Relaxed structures: P63mc AlN(11-20) on I41/a CaMoO4(001)

1 cell of AlN(11-20) on 1 of CaMoO4(001), with [0001] along [100]; the film is strained by +4.8% and −3.0% in the plane and +0.1% along its normal. The learned potential PET-MAD placed the film on the substrate, for up to three pairs of terminations. DFT then relaxed up to 6 Å on each side of the interface, with the rest of the substrate held and the rest of the film rigid, and the same atoms of each slab alone.

The interface (24 Al, 7 Ca, 7 Mo, 24 N and 28 O atoms), relaxed in r2SCAN+rVV10:
90
Lattice="5.2092 0 0 0 5.2092 0 0 0 50.4" pbc="T T F"
O 4.327 1.164 6.605
O 0.876 4.057 6.603
Mo 5.205 0.004 7.578
Ca 2.602 2.605 7.631
O 1.283 0.893 8.482
O 3.923 4.317 8.481
O 3.955 1.758 9.417
O 1.255 3.451 9.419
Ca 2.603 0 10.355
Mo 0 2.604 10.359
O 0.802 1.357 11.331
O 4.406 3.852 11.331
O 3.404 1.343 12.24
O 1.805 3.866 12.24
Ca 0 0 13.208
Mo 2.605 2.605 13.208
O 1.343 1.805 14.176
O 3.866 3.404 14.176
O 3.866 0.799 15.066
O 1.343 4.41 15.066
Mo 2.605 0 16.034
Ca 0 2.605 16.034
O 1.805 1.262 17.002
O 3.404 3.947 17.002
O 4.41 1.262 17.893
O 0.799 3.947 17.893
Mo 0 0 18.861
Ca 2.605 2.605 18.861
O 1.262 0.799 19.829
O 3.947 4.41 19.829
O 3.937 1.806 20.696
O 1.291 3.393 20.755
Ca 2.604 0.015 21.7
Mo 5.191 2.607 21.67
O 0.769 1.351 22.646
O 4.45 3.922 22.597
O 3.373 1.389 23.501
O 1.87 3.742 23.837
Ca 5.161 0.065 24.42
Mo 2.685 2.486 24.76
O 4.353 2.973 25.315
O 1.807 1.015 25.484
N 1.846 3.461 26.676
N 4.407 0.022 26.779
Al 2.544 5.206 26.824
Al 5.136 3.534 26.866
N 1.828 0.863 28.326
Al 5.094 0.872 28.281
Al 2.496 2.617 28.28
N 4.438 2.627 28.326
N 1.836 3.468 29.846
Al 2.502 0.02 29.871
N 4.442 0.032 29.869
Al 5.101 3.485 29.877
N 1.836 0.867 31.421
Al 5.104 0.877 31.416
Al 2.498 2.624 31.412
N 4.439 2.634 31.421
Al 2.5 0.021 32.971
N 4.441 0.029 32.971
N 1.836 3.472 32.971
Al 5.104 3.482 32.97
N 1.836 0.868 34.522
Al 5.104 0.877 34.522
Al 2.5 2.625 34.523
N 4.441 2.634 34.522
Al 2.5 0.021 36.074
N 4.441 0.029 36.074
N 1.836 3.472 36.074
Al 5.104 3.482 36.073
N 1.836 0.868 37.626
Al 5.104 0.877 37.625
Al 2.5 2.625 37.626
N 4.441 2.634 37.625
Al 2.501 0.018 39.172
N 4.438 0.029 39.173
N 1.833 3.473 39.173
Al 5.105 3.484 39.171
N 1.837 0.86 40.723
Al 5.104 0.883 40.705
Al 2.499 2.62 40.707
N 4.442 2.643 40.724
Al 2.485 0.008 42.315
N 4.427 0.029 42.28
N 1.822 3.475 42.282
Al 5.089 3.497 42.315
Al 0.002 1.04 43.625
Al 2.607 2.464 43.628
N 1.776 0.884 43.788
N 4.38 2.618 43.788

The strained slab of P63mc AlN(11-20) alone (24 Al and 24 N atoms), relaxed in r2SCAN+rVV10:
48
Lattice="5.2092 0 0 0 5.2092 0 0 0 30.24" pbc="T T F"
N 4.375 0.021 6.609
N 1.77 3.493 6.609
Al 5.2 3.646 6.772
Al 2.596 5.077 6.772
N 1.811 0.873 8.127
Al 5.077 0.896 8.089
Al 2.473 2.617 8.088
N 4.415 2.64 8.127
Al 2.486 0.021 9.699
N 4.431 0.044 9.686
N 1.827 3.468 9.686
Al 5.091 3.492 9.699
N 1.823 0.872 11.243
Al 5.091 0.883 11.238
Al 2.487 2.629 11.239
N 4.427 2.64 11.242
Al 2.488 0.025 12.794
N 4.429 0.034 12.793
N 1.824 3.477 12.794
Al 5.092 3.486 12.793
N 1.824 0.873 14.345
Al 5.092 0.882 14.345
Al 2.488 2.63 14.346
N 4.429 2.639 14.345
Al 2.488 0.025 15.897
N 4.429 0.034 15.896
N 1.824 3.477 15.897
Al 5.092 3.486 15.896
N 1.824 0.873 17.448
Al 5.092 0.882 17.448
Al 2.488 2.63 17.448
N 4.429 2.639 17.448
Al 2.489 0.022 18.994
N 4.426 0.034 18.996
N 1.821 3.477 18.996
Al 5.093 3.489 18.994
N 1.825 0.864 20.546
Al 5.092 0.888 20.528
Al 2.487 2.624 20.529
N 4.43 2.648 20.547
Al 2.473 0.013 22.138
N 4.415 0.034 22.103
N 1.81 3.48 22.105
Al 5.077 3.502 22.137
Al 5.199 1.044 23.448
Al 2.595 2.469 23.451
N 1.764 0.889 23.611
N 4.368 2.623 23.611
